Relaxed structures from a DFT study of a vacancy of O next to interstitial H in Si2N2O (Cmc21)

They can include metastable forms and reference structures, such as a clean host or a free molecule. Learned potentials proposed many of the starting structures, and made any amorphous part.

A periodic cell (HN64O31Si64, charge -1), relaxed in HSE06:
160
Lattice="-4.4433 -8.2584 -9.7141 4.4433 8.2584 -9.7141 13.33 2.7528 0" pbc="T T T"
N 1.959 -0.691 -17.767
N 6.39 2.078 -17.756
N 11.376 2.072 -17.764
O 13.334 3.884 -17.259
O 8.882 1.148 -17.207
Si 1.574 0.815 -17.01
Si 7.305 0.832 -16.991
Si 10.463 0.838 -16.978
Si 11.761 3.573 -16.999
N 2.497 -2.089 -15.339
N 1.951 0.661 -15.345
N 6.898 0.68 -15.325
N 10.85 0.705 -15.311
N 2.463 3.424 -15.327
N 6.387 3.426 -15.326
N 11.388 3.431 -15.338
O 0.008 -1.144 -14.861
O 8.89 -1.113 -14.811
O 8.893 4.354 -14.752
O 4.401 1.63 -14.718
Si 1.572 -0.847 -14.581
Si 7.315 -0.819 -14.567
Si 10.467 -0.797 -14.559
Si 5.989 1.924 -14.553
Si 7.313 4.665 -14.559
Si 2.806 1.915 -14.541
Si 11.779 1.952 -14.516
Si 10.487 4.657 -14.541
N 2.506 -3.437 -12.899
N 6.409 -3.428 -12.898
N 1.94 -0.701 -12.916
N 6.957 -0.672 -12.891
N 10.849 -0.643 -12.893
N 2.287 2.06 -12.904
N 6.408 2.072 -12.895
N 11.493 2.138 -12.856
N 6.873 4.824 -12.901
N 10.965 4.824 -12.922
N 15.266 7.586 -12.901
O 0.001 -4.359 -12.374
O 4.454 -1.609 -12.39
O 8.919 1.174 -12.373
O 4.379 3.783 -12.39
O 8.913 6.55 -12.417
Si 2.873 -1.914 -12.151
Si 1.302 0.769 -12.165
Si 10.527 0.922 -12.153
Si -1.581 -4.651 -12.144
Si 1.575 -4.671 -12.144
Si 6.027 -1.917 -12.144
Si 7.352 0.842 -12.139
Si 2.783 3.535 -12.145
Si 5.971 3.564 -12.142
Si 7.333 6.312 -12.149
Si 10.507 6.291 -12.15
Si 12.193 3.845 -12.032
H 12.845 5.155 -11.525
N -1.962 -4.816 -10.474
N 1.955 -4.818 -10.472
N 6.944 -4.826 -10.473
N 2.512 -2.064 -10.473
N 6.397 -2.072 -10.472
N 1.857 0.678 -10.484
N 6.928 0.686 -10.472
N 10.837 0.7 -10.466
N 2.451 3.43 -10.465
N 6.365 3.434 -10.47
N 6.963 6.176 -10.473
N 11.362 8.947 -10.469
N 15.287 8.939 -10.472
N 11.488 3.452 -10.431
N 10.786 6.204 -10.448
O -0.005 -6.628 -9.952
O 8.882 -1.132 -9.951
O 4.403 1.596 -9.965
O 8.908 4.312 -9.952
O 4.454 7.111 -9.96
O 4.449 -3.901 -9.945
O 0.006 -1.233 -9.903
O 13.31 7.164 -9.92
Si -1.58 -6.321 -9.718
Si 1.569 -6.322 -9.714
Si 2.875 -3.573 -9.716
Si 6.024 -3.581 -9.715
Si 1.563 -0.836 -9.712
Si 7.31 -0.821 -9.715
Si 10.457 -0.804 -9.724
Si 2.815 1.907 -9.739
Si 5.98 1.918 -9.722
Si 11.774 1.932 -9.715
Si 7.336 4.655 -9.724
Si 10.494 4.657 -9.723
Si 6.032 7.421 -9.724
Si 11.728 7.436 -9.709
Si 14.887 7.44 -9.703
Si 16.208 10.18 -9.715
N 6.943 4.812 -8.053
N -1.957 -6.187 -8.046
N 2.485 -3.433 -8.044
N 6.405 -3.436 -8.047
N 1.965 -0.677 -8.041
N 6.927 -0.683 -8.044
N 10.829 -0.68 -8.044
N 2.479 2.075 -8.05
N 6.373 2.064 -8.049
N 11.373 2.07 -8.035
N 10.834 4.826 -8.033
N 11.365 7.587 -8.034
N 15.279 7.589 -8.034
O -0.011 -4.367 -7.508
O 4.445 -1.625 -7.53
O 8.876 1.143 -7.511
O 4.439 3.896 -7.518
O 13.33 3.886 -7.51
O 8.887 6.647 -7.517
Si -1.589 -4.681 -7.281
Si 1.566 -4.677 -7.282
Si 2.872 -1.929 -7.284
Si 6.019 -1.936 -7.281
Si 1.574 0.826 -7.285
Si 7.3 0.824 -7.287
Si 10.455 0.829 -7.286
Si 2.861 3.581 -7.288
Si 6.013 3.576 -7.291
Si 11.753 3.577 -7.288
Si 7.316 6.32 -7.293
Si 10.46 6.33 -7.282
N 2.498 -2.082 -5.612
N 6.386 -2.081 -5.614
N 1.957 0.679 -5.612
N 6.916 0.675 -5.616
N 10.839 0.678 -5.613
N 2.479 3.442 -5.615
N 6.403 3.427 -5.62
N 11.386 3.43 -5.61
N 10.844 6.187 -5.608
O 0.009 -1.146 -5.073
O 8.871 -1.132 -5.098
O 4.436 1.625 -5.091
O 8.897 4.357 -5.09
Si 1.588 -0.83 -4.853
Si 7.294 -0.833 -4.853
Si 10.444 -0.826 -4.857
Si 2.861 1.94 -4.856
Si 6.012 1.927 -4.857
Si 11.761 1.922 -4.856
Si 7.322 4.672 -4.858
Si 10.47 4.678 -4.855
N 1.99 -0.676 -3.185
N 6.924 -0.666 -3.182
N 2.484 2.092 -3.185
N 6.392 2.079 -3.187
N 11.374 2.073 -3.186
O 13.34 3.875 -2.671
O 8.88 1.157 -2.649
Si 1.589 0.828 -2.431
Si 7.305 0.831 -2.424
Si 10.454 0.829 -2.425
Si 11.763 3.578 -2.43
N 1.961 0.678 -0.76

A periodic cell (HN64O31Si64, charge -2, net moment 1 μB), relaxed in HSE06:
160
Lattice="-4.4433 -8.2584 -9.7141 4.4433 8.2584 -9.7141 13.33 2.7528 0" pbc="T T T"
N 1.963 -0.656 -17.786
N 6.392 2.071 -17.754
N 11.343 2.082 -17.784
O 13.331 3.93 -17.358
O 8.877 1.11 -17.268
Si 1.544 0.83 -17
Si 7.312 0.819 -17.001
Si 10.467 0.843 -16.967
Si 11.794 3.539 -16.951
N 2.284 -2.04 -15.311
N 1.918 0.714 -15.343
N 6.937 0.674 -15.327
N 10.83 0.704 -15.33
N 2.509 3.443 -15.328
N 6.412 3.428 -15.327
N 11.495 3.402 -15.302
O 8.898 -1.154 -14.81
O 4.447 1.619 -14.808
O 8.92 4.352 -14.817
Si 7.335 -0.832 -14.569
Si 10.482 -0.781 -14.584
Si 1.216 -0.746 -14.571
Si 12.279 1.667 -14.588
Si 2.858 1.909 -14.579
Si 6.021 1.92 -14.57
Si 10.534 4.593 -14.59
Si 7.355 4.665 -14.574
H -0.445 -2.444 -14.114
N 2.469 -3.422 -12.882
N 6.376 -3.43 -12.904
N 1.938 -0.654 -12.891
N 6.951 -0.68 -12.892
N 10.796 -0.704 -12.887
N 11.515 2.034 -12.902
N 2.508 2.078 -12.899
N 6.409 2.069 -12.897
N 6.952 4.817 -12.904
N 10.846 4.799 -12.901
N 15.295 7.581 -12.906
O 4.439 -1.612 -12.376
O 8.92 1.168 -12.374
O 4.456 3.901 -12.369
O 8.891 6.642 -12.379
O -0.011 -4.411 -12.346
O 13.35 3.998 -12.282
Si 2.843 -1.889 -12.158
Si 10.523 0.854 -12.184
Si 11.792 3.542 -12.173
Si 10.468 6.3 -12.161
Si -1.596 -4.679 -12.149
Si 1.568 -4.676 -12.136
Si 6.009 -1.919 -12.138
Si 1.578 0.83 -12.136
Si 7.354 0.831 -12.142
Si 2.878 3.577 -12.145
Si 6.031 3.576 -12.142
Si 7.318 6.326 -12.146
N -1.965 -4.832 -10.474
N 1.959 -4.827 -10.465
N 6.928 -4.823 -10.486
N 2.496 -2.069 -10.467
N 6.396 -2.075 -10.467
N 1.972 0.684 -10.456
N 6.944 0.682 -10.47
N 10.844 0.676 -10.477
N 2.489 3.438 -10.473
N 6.407 3.435 -10.469
N 11.367 3.427 -10.48
N 6.924 6.186 -10.479
N 10.835 6.181 -10.48
N 11.371 8.935 -10.472
N 15.281 8.937 -10.482
O -0.003 -6.646 -9.953
O 4.435 7.122 -9.97
O 4.449 -3.894 -9.945
O 0.004 -1.131 -9.924
O 8.884 -1.142 -9.937
O 4.45 1.627 -9.933
O 8.878 4.378 -9.936
O 13.321 7.123 -9.937
Si -1.581 -6.332 -9.714
Si 1.571 -6.332 -9.712
Si 2.876 -3.573 -9.717
Si 6.026 -3.586 -9.693
Si 1.581 -0.822 -9.714
Si 7.311 -0.83 -9.708
Si 10.461 -0.821 -9.724
Si 2.87 1.934 -9.706
Si 6.028 1.93 -9.71
Si 11.751 1.928 -9.728
Si 7.305 4.693 -9.698
Si 10.461 4.672 -9.725
Si 6.008 7.439 -9.721
Si 11.741 7.426 -9.713
Si 14.901 7.438 -9.708
Si 16.189 10.19 -9.713
N -1.947 -6.184 -8.046
N 6.405 -3.452 -8.029
N 2.495 -3.433 -8.042
N 1.954 -0.68 -8.034
N 6.924 -0.684 -8.038
N 10.847 -0.679 -8.048
N 2.473 2.078 -8.039
N 6.408 2.077 -8.039
N 11.365 2.079 -8.048
N 6.906 4.841 -8.034
N 10.82 4.836 -8.045
N 11.328 7.579 -8.049
N 15.284 7.586 -8.049
O 0.007 -4.359 -7.519
O 4.45 -1.617 -7.514
O 8.884 1.129 -7.517
O 4.434 3.864 -7.538
O 13.313 3.888 -7.493
O 8.831 6.628 -7.424
Si -1.57 -4.684 -7.289
Si 1.58 -4.679 -7.282
Si 6.028 -1.956 -7.272
Si 2.877 -1.927 -7.283
Si 1.565 0.828 -7.283
Si 7.308 0.819 -7.28
Si 10.462 0.824 -7.293
Si 2.856 3.592 -7.28
Si 6.007 3.583 -7.278
Si 11.729 3.586 -7.286
Si 10.417 6.336 -7.272
Si 7.228 6.355 -7.231
N 2.493 -2.084 -5.611
N 6.402 -2.091 -5.605
N 1.957 0.673 -5.615
N 6.93 0.674 -5.609
N 10.84 0.68 -5.62
N 2.485 3.428 -5.614
N 6.386 3.43 -5.609
N 11.318 3.436 -5.618
N 10.845 6.189 -5.612
O -0.01 -1.114 -5.102
O 8.892 -1.132 -5.09
O 4.442 1.601 -5.082
O 8.822 4.471 -5.1
Si 1.574 -0.833 -4.862
Si 7.309 -0.844 -4.859
Si 10.469 -0.831 -4.862
Si 2.866 1.932 -4.86
Si 6.017 1.927 -4.852
Si 11.739 1.937 -4.865
Si 7.222 4.749 -4.855
Si 10.41 4.7 -4.858
N 1.947 -0.69 -3.19
N 6.933 -0.69 -3.187
N 2.481 2.064 -3.191
N 6.4 2.072 -3.182
N 11.363 2.076 -3.194
O 8.883 1.128 -2.668
O 13.319 3.884 -2.683
Si 1.566 0.824 -2.438
Si 7.307 0.817 -2.43
Si 10.459 0.822 -2.432
Si 11.742 3.584 -2.437
N 1.949 0.682 -0.772

A periodic cell (HN64O31Si64, charge -1), relaxed in DD-r2SCAN (31.1% exact exchange):
160
Lattice="-4.4162 -8.2106 -9.6588 4.4162 8.2106 -9.6588 13.2486 2.7369 0" pbc="T T T"
N 1.943 -0.69 -17.666
N 6.345 2.064 -17.654
N 11.312 2.057 -17.662
O 13.253 3.863 -17.166
O 8.827 1.143 -17.113
Si 1.565 0.81 -16.915
Si 7.26 0.827 -16.895
Si 10.398 0.834 -16.882
Si 11.69 3.552 -16.903
N 2.488 -2.076 -15.251
N 1.934 0.657 -15.258
N 11.325 3.412 -15.251
N 6.86 0.677 -15.237
N 10.778 0.701 -15.223
N 2.452 3.405 -15.239
N 6.344 3.407 -15.237
O 0.008 -1.143 -14.78
O 8.835 -1.109 -14.732
O 8.84 4.325 -14.665
O 4.373 1.618 -14.637
Si 1.562 -0.844 -14.5
Si 7.27 -0.815 -14.485
Si 10.402 -0.793 -14.477
Si 2.788 1.902 -14.459
Si 5.952 1.912 -14.471
Si 7.27 4.636 -14.476
Si 10.424 4.628 -14.457
Si 11.709 1.938 -14.436
N 2.496 -3.419 -12.825
N 6.366 -3.411 -12.823
N 1.923 -0.699 -12.842
N 6.919 -0.671 -12.817
N 10.776 -0.642 -12.818
N 2.274 2.045 -12.831
N 6.364 2.057 -12.82
N 11.425 2.121 -12.784
N 6.833 4.793 -12.827
N 10.9 4.794 -12.846
N 15.167 7.54 -12.827
O 8.859 6.508 -12.352
O 0.001 -4.331 -12.307
O 4.426 -1.599 -12.324
O 8.864 1.168 -12.306
O 4.35 3.759 -12.323
Si -1.57 -4.623 -12.076
Si 1.565 -4.643 -12.075
Si 2.857 -1.902 -12.083
Si 5.989 -1.906 -12.076
Si 1.294 0.764 -12.096
Si 7.307 0.837 -12.07
Si 10.461 0.917 -12.084
Si 2.764 3.514 -12.077
Si 5.932 3.542 -12.073
Si 7.289 6.275 -12.081
Si 10.442 6.255 -12.081
Si 12.124 3.82 -11.966
H 12.782 5.129 -11.462
N -1.945 -4.786 -10.413
N 1.938 -4.788 -10.411
N 6.908 -4.797 -10.412
N 2.502 -2.051 -10.412
N 6.352 -2.059 -10.411
N 1.841 0.673 -10.423
N 6.889 0.683 -10.411
N 10.765 0.698 -10.405
N 2.439 3.41 -10.405
N 6.32 3.415 -10.409
N 11.425 3.434 -10.371
N 6.927 6.141 -10.413
N 10.716 6.169 -10.388
N 11.296 8.897 -10.409
N 15.189 8.888 -10.411
O -0.006 -6.591 -9.9
O 4.422 -3.882 -9.892
O 8.827 -1.128 -9.899
O 4.375 1.584 -9.913
O 8.854 4.283 -9.9
O 4.428 7.066 -9.908
O 13.228 7.123 -9.865
O 0.007 -1.231 -9.848
Si -1.57 -6.285 -9.663
Si 1.558 -6.287 -9.659
Si 2.859 -3.555 -9.662
Si 5.987 -3.562 -9.66
Si 1.553 -0.834 -9.657
Si 7.265 -0.818 -9.66
Si 10.391 -0.8 -9.67
Si 2.797 1.894 -9.684
Si 5.942 1.905 -9.667
Si 11.703 1.919 -9.66
Si 7.292 4.626 -9.67
Si 10.429 4.629 -9.669
Si 5.995 7.376 -9.67
Si 11.656 7.392 -9.654
Si 16.111 10.12 -9.661
Si 14.795 7.396 -9.648
N -1.939 -6.154 -8
N 2.475 -3.416 -7.997
N 6.361 -3.419 -8
N 1.949 -0.677 -7.994
N 6.891 -0.682 -7.997
N 10.757 -0.679 -7.997
N 6.328 2.049 -8.002
N 2.469 2.06 -8.003
N 11.308 2.056 -7.989
N 6.906 4.781 -8.006
N 10.763 4.795 -7.987
N 11.3 7.541 -7.987
N 15.181 7.543 -7.987
O -0.011 -4.339 -7.468
O 4.419 -1.615 -7.491
O 8.821 1.138 -7.472
O 4.412 3.875 -7.479
O 13.249 3.864 -7.471
O 8.832 6.609 -7.478
Si 5.976 3.555 -7.251
Si 7.273 6.283 -7.253
Si -1.579 -4.654 -7.24
Si 1.555 -4.649 -7.241
Si 2.856 -1.918 -7.243
Si 5.982 -1.926 -7.24
Si 1.564 0.821 -7.244
Si 7.256 0.819 -7.246
Si 10.39 0.824 -7.246
Si 2.844 3.561 -7.247
Si 11.682 3.556 -7.248
Si 10.395 6.293 -7.241
N 2.489 -2.069 -5.579
N 6.341 -2.069 -5.58
N 1.94 0.676 -5.578
N 6.879 0.672 -5.583
N 10.768 0.675 -5.581
N 2.469 3.424 -5.582
N 6.359 3.409 -5.588
N 11.322 3.412 -5.577
N 10.773 6.152 -5.575
O 8.816 -1.128 -5.072
O 4.408 1.613 -5.066
O 8.843 4.327 -5.065
O 0.01 -1.143 -5.047
Si 1.578 -0.827 -4.825
Si 7.249 -0.829 -4.825
Si 10.379 -0.822 -4.83
Si 2.844 1.927 -4.829
Si 5.974 1.914 -4.83
Si 11.69 1.909 -4.829
Si 7.278 4.643 -4.831
Si 10.406 4.649 -4.828
N 1.974 -0.674 -3.166
N 6.885 -0.664 -3.163
N 2.474 2.077 -3.166
N 6.348 2.065 -3.168
N 11.309 2.059 -3.167
O 13.259 3.853 -2.66
O 8.825 1.152 -2.638
Si 1.579 0.823 -2.418
Si 7.26 0.827 -2.411
Si 10.389 0.825 -2.412
Si 11.693 3.557 -2.417
N 1.944 0.675 -0.754

A periodic cell (HN64O31Si64, charge -2, net moment 1 μB), relaxed in DD-r2SCAN (31.1% exact exchange):
160
Lattice="-4.4162 -8.2106 -9.6588 4.4162 8.2106 -9.6588 13.2486 2.7369 0" pbc="T T T"
N 1.949 -0.652 -17.683
N 6.35 2.058 -17.652
N 11.275 2.072 -17.682
O 13.252 3.903 -17.258
O 8.824 1.106 -17.172
Si 1.539 0.829 -16.905
Si 7.27 0.815 -16.905
Si 10.404 0.842 -16.868
Si 11.722 3.522 -16.857
N 1.904 0.711 -15.255
N 2.279 -2.025 -15.221
N 6.901 0.672 -15.239
N 10.756 0.701 -15.238
N 2.5 3.425 -15.24
N 6.37 3.411 -15.238
N 11.429 3.389 -15.217
O 8.844 -1.152 -14.73
O 4.422 1.608 -14.727
O 8.867 4.326 -14.736
Si 7.292 -0.828 -14.486
Si 10.416 -0.778 -14.5
Si 1.216 -0.745 -14.482
Si 12.213 1.651 -14.513
Si 2.844 1.898 -14.496
Si 5.986 1.91 -14.487
Si 7.312 4.639 -14.491
Si 10.47 4.567 -14.507
H -0.427 -2.441 -14.041
N 2.459 -3.402 -12.807
N 6.334 -3.411 -12.83
N 6.915 -0.676 -12.818
N 10.726 -0.702 -12.812
N 1.929 -0.647 -12.814
N 11.452 2.02 -12.829
N 2.5 2.067 -12.824
N 6.367 2.056 -12.822
N 6.917 4.789 -12.829
N 10.777 4.77 -12.827
N 15.198 7.537 -12.831
O -0.01 -4.384 -12.277
O 4.414 -1.6 -12.309
O 8.868 1.165 -12.307
O 4.432 3.883 -12.301
O 8.839 6.607 -12.312
O 13.271 3.976 -12.217
Si -1.585 -4.651 -12.08
Si 1.559 -4.647 -12.066
Si 2.83 -1.877 -12.089
Si 5.975 -1.906 -12.07
Si 1.571 0.83 -12.065
Si 7.312 0.828 -12.073
Si 10.461 0.85 -12.117
Si 11.723 3.522 -12.106
Si 2.863 3.559 -12.076
Si 5.996 3.558 -12.073
Si 7.276 6.292 -12.077
Si 10.406 6.265 -12.092
N -1.947 -4.802 -10.413
N 1.944 -4.796 -10.404
N 6.893 -4.792 -10.425
N 2.489 -2.052 -10.406
N 6.354 -2.059 -10.407
N 1.957 0.684 -10.394
N 6.908 0.681 -10.409
N 10.775 0.675 -10.418
N 2.481 3.422 -10.411
N 6.365 3.419 -10.407
N 11.304 3.41 -10.42
N 10.767 6.148 -10.42
N 6.888 6.154 -10.418
N 11.308 8.887 -10.411
N 15.184 8.889 -10.422
O -0.001 -6.608 -9.9
O 4.424 -3.871 -9.892
O 0.006 -1.125 -9.871
O 8.831 -1.136 -9.884
O 4.425 1.617 -9.88
O 8.825 4.352 -9.883
O 4.409 7.08 -9.914
O 13.242 7.081 -9.882
Si -1.568 -6.295 -9.66
Si 1.563 -6.295 -9.657
Si 2.862 -3.551 -9.662
Si 1.573 -0.816 -9.658
Si 7.269 -0.824 -9.653
Si 10.398 -0.816 -9.67
Si 5.993 1.92 -9.655
Si 11.682 1.917 -9.674
Si 10.399 4.645 -9.672
Si 5.972 7.397 -9.665
Si 11.673 7.383 -9.658
Si 14.811 7.397 -9.652
Si 16.091 10.133 -9.657
Si 5.991 -3.564 -9.639
Si 2.855 1.924 -9.65
Si 7.263 4.667 -9.643
N -1.927 -6.147 -7.999
N 2.487 -3.413 -7.995
N 6.364 -3.43 -7.984
N 1.939 -0.676 -7.987
N 6.889 -0.68 -7.991
N 10.778 -0.675 -8.002
N 2.465 2.067 -7.991
N 6.366 2.065 -7.992
N 11.302 2.066 -8.001
N 6.87 4.813 -7.986
N 10.751 4.806 -7.999
N 11.266 7.534 -8.002
N 15.189 7.544 -8
O 0.01 -4.329 -7.479
O 4.425 -1.604 -7.475
O 8.832 1.126 -7.477
O 4.409 3.843 -7.499
O 13.233 3.869 -7.453
O 8.78 6.593 -7.386
Si 10.399 0.821 -7.252
Si -1.557 -4.654 -7.248
Si 1.572 -4.65 -7.241
Si 2.862 -1.913 -7.242
Si 5.992 -1.941 -7.231
Si 1.557 0.826 -7.241
Si 7.266 0.817 -7.239
Si 2.841 3.574 -7.238
Si 5.971 3.564 -7.237
Si 11.66 3.567 -7.245
Si 7.188 6.321 -7.19
Si 10.355 6.301 -7.231
N 2.484 -2.068 -5.578
N 6.359 -2.075 -5.571
N 1.942 0.673 -5.582
N 6.895 0.673 -5.576
N 10.771 0.678 -5.588
N 2.476 3.411 -5.581
N 6.344 3.413 -5.576
N 11.254 3.418 -5.585
N 10.775 6.156 -5.579
O -0.009 -1.108 -5.077
O 8.84 -1.127 -5.065
O 4.417 1.591 -5.056
O 8.769 4.445 -5.075
Si 1.565 -0.827 -4.834
Si 7.267 -0.839 -4.832
Si 10.406 -0.826 -4.835
Si 2.851 1.921 -4.833
Si 5.981 1.916 -4.825
Si 11.67 1.926 -4.838
Si 7.179 4.721 -4.827
Si 10.347 4.672 -4.83
N 1.932 -0.687 -3.17
N 6.898 -0.687 -3.167
N 2.473 2.051 -3.172
N 6.358 2.06 -3.162
N 11.301 2.063 -3.175
O 8.831 1.125 -2.657
O 13.24 3.865 -2.671
Si 1.558 0.82 -2.425
Si 7.265 0.814 -2.417
Si 10.397 0.82 -2.419
Si 11.673 3.565 -2.423
N 1.934 0.681 -0.766

A periodic cell (HN64O31Si64, charge -1), relaxed in r2SCAN:
160
Lattice="-4.4423 -8.2515 -9.7119 4.4423 8.2515 -9.7119 13.327 2.7505 0" pbc="T T T"
N 1.946 -0.696 -17.76
N 11.387 2.065 -17.756
N 6.375 2.072 -17.748
O 13.331 3.9 -17.269
O 8.879 1.166 -17.217
Si 1.572 0.816 -17.007
Si 7.305 0.833 -16.987
Si 10.458 0.839 -16.974
Si 11.761 3.571 -16.994
N 2.51 -2.085 -15.332
N 1.937 0.662 -15.338
N 6.909 0.682 -15.318
N 10.834 0.706 -15.305
N 2.474 3.424 -15.32
N 6.374 3.425 -15.318
N 11.401 3.431 -15.331
O 0.008 -1.166 -14.87
O 8.887 -1.133 -14.822
O 8.893 4.33 -14.755
O 4.399 1.609 -14.726
Si 1.569 -0.851 -14.579
Si 7.315 -0.822 -14.563
Si 10.461 -0.8 -14.556
Si 7.315 4.657 -14.555
Si 2.806 1.91 -14.538
Si 5.986 1.919 -14.549
Si 11.78 1.944 -14.513
Si 10.485 4.649 -14.535
N 2.519 -3.439 -12.892
N 6.395 -3.43 -12.891
N 1.93 -0.706 -12.911
N 6.967 -0.677 -12.884
N 10.831 -0.649 -12.886
N 2.295 2.054 -12.898
N 6.394 2.064 -12.887
N 11.498 2.128 -12.852
N 6.881 4.815 -12.894
N 10.956 4.817 -12.913
N 15.248 7.576 -12.894
O 0.001 -4.334 -12.384
O 4.453 -1.59 -12.399
O 8.916 1.19 -12.381
O 4.376 3.795 -12.399
O 8.911 6.559 -12.428
Si 1.301 0.768 -12.162
Si 1.572 -4.665 -12.141
Si -1.578 -4.645 -12.141
Si 2.876 -1.911 -12.148
Si 6.023 -1.914 -12.14
Si 7.352 0.843 -12.135
Si 10.522 0.922 -12.15
Si 2.782 3.534 -12.142
Si 5.967 3.561 -12.138
Si 7.333 6.308 -12.146
Si 10.502 6.289 -12.146
Si 12.201 3.848 -12.029
H 12.852 5.164 -11.529
N -1.948 -4.808 -10.467
N 1.941 -4.81 -10.465
N 6.956 -4.819 -10.466
N 2.524 -2.06 -10.466
N 6.383 -2.068 -10.465
N 1.847 0.678 -10.477
N 6.937 0.687 -10.465
N 10.821 0.704 -10.46
N 2.46 3.429 -10.459
N 6.352 3.433 -10.463
N 6.975 6.174 -10.467
N 11.37 8.943 -10.463
N 15.272 8.935 -10.465
N 11.5 3.454 -10.424
N 10.773 6.202 -10.442
O -0.006 -6.642 -9.963
O 4.448 -3.919 -9.955
O 8.88 -1.151 -9.963
O 4.402 1.576 -9.977
O 8.907 4.288 -9.963
O 4.454 7.084 -9.971
O 0.007 -1.254 -9.911
O 13.306 7.142 -9.927
Si -1.578 -6.318 -9.715
Si 1.565 -6.319 -9.711
Si 2.878 -3.574 -9.713
Si 6.02 -3.582 -9.712
Si 1.56 -0.84 -9.709
Si 7.311 -0.824 -9.712
Si 10.451 -0.806 -9.722
Si 2.816 1.902 -9.736
Si 5.976 1.913 -9.719
Si 11.775 1.928 -9.713
Si 7.338 4.648 -9.722
Si 10.49 4.651 -9.721
Si 6.028 7.411 -9.722
Si 11.727 7.428 -9.706
Si 14.881 7.432 -9.7
Si 16.208 10.168 -9.713
N -1.943 -6.187 -8.04
N 2.497 -3.435 -8.038
N 6.39 -3.438 -8.04
N 1.952 -0.682 -8.034
N 6.94 -0.687 -8.037
N 10.813 -0.684 -8.038
N 2.492 2.068 -8.044
N 6.358 2.057 -8.043
N 11.384 2.064 -8.03
N 6.955 4.803 -8.047
N 10.818 4.818 -8.027
N 11.374 7.577 -8.028
N 15.264 7.578 -8.028
O -0.011 -4.343 -7.518
O 4.445 -1.605 -7.541
O 8.874 1.162 -7.522
O 4.438 3.912 -7.529
O 13.327 3.902 -7.52
O 8.884 6.661 -7.528
Si -1.586 -4.675 -7.279
Si 1.563 -4.671 -7.279
Si 2.875 -1.926 -7.282
Si 6.015 -1.933 -7.278
Si 1.571 0.827 -7.283
Si 7.302 0.825 -7.284
Si 10.45 0.83 -7.285
Si 2.863 3.58 -7.286
Si 6.009 3.574 -7.289
Si 11.753 3.576 -7.286
Si 7.317 6.316 -7.291
Si 10.454 6.327 -7.28
N 2.511 -2.078 -5.606
N 6.372 -2.077 -5.608
N 1.944 0.681 -5.606
N 6.928 0.678 -5.611
N 10.824 0.681 -5.608
N 2.491 3.442 -5.609
N 6.389 3.427 -5.615
N 11.397 3.431 -5.604
N 10.828 6.184 -5.602
O 0.01 -1.167 -5.084
O 8.868 -1.152 -5.109
O 4.435 1.603 -5.103
O 8.895 4.331 -5.102
Si 1.585 -0.833 -4.851
Si 7.294 -0.835 -4.851
Si 10.439 -0.828 -4.855
Si 2.863 1.935 -4.855
Si 6.008 1.922 -4.855
Si 11.761 1.917 -4.854
Si 7.323 4.664 -4.856
Si 10.466 4.67 -4.853
N 1.977 -0.679 -3.18
N 6.934 -0.668 -3.177
N 2.497 2.085 -3.18
N 6.377 2.074 -3.182
N 11.384 2.067 -3.181
O 8.878 1.177 -2.66
O 13.338 3.891 -2.683
Si 1.586 0.829 -2.43
Si 7.305 0.834 -2.423
Si 10.449 0.832 -2.424
Si 11.764 3.576 -2.429
N 1.948 0.68 -0.755
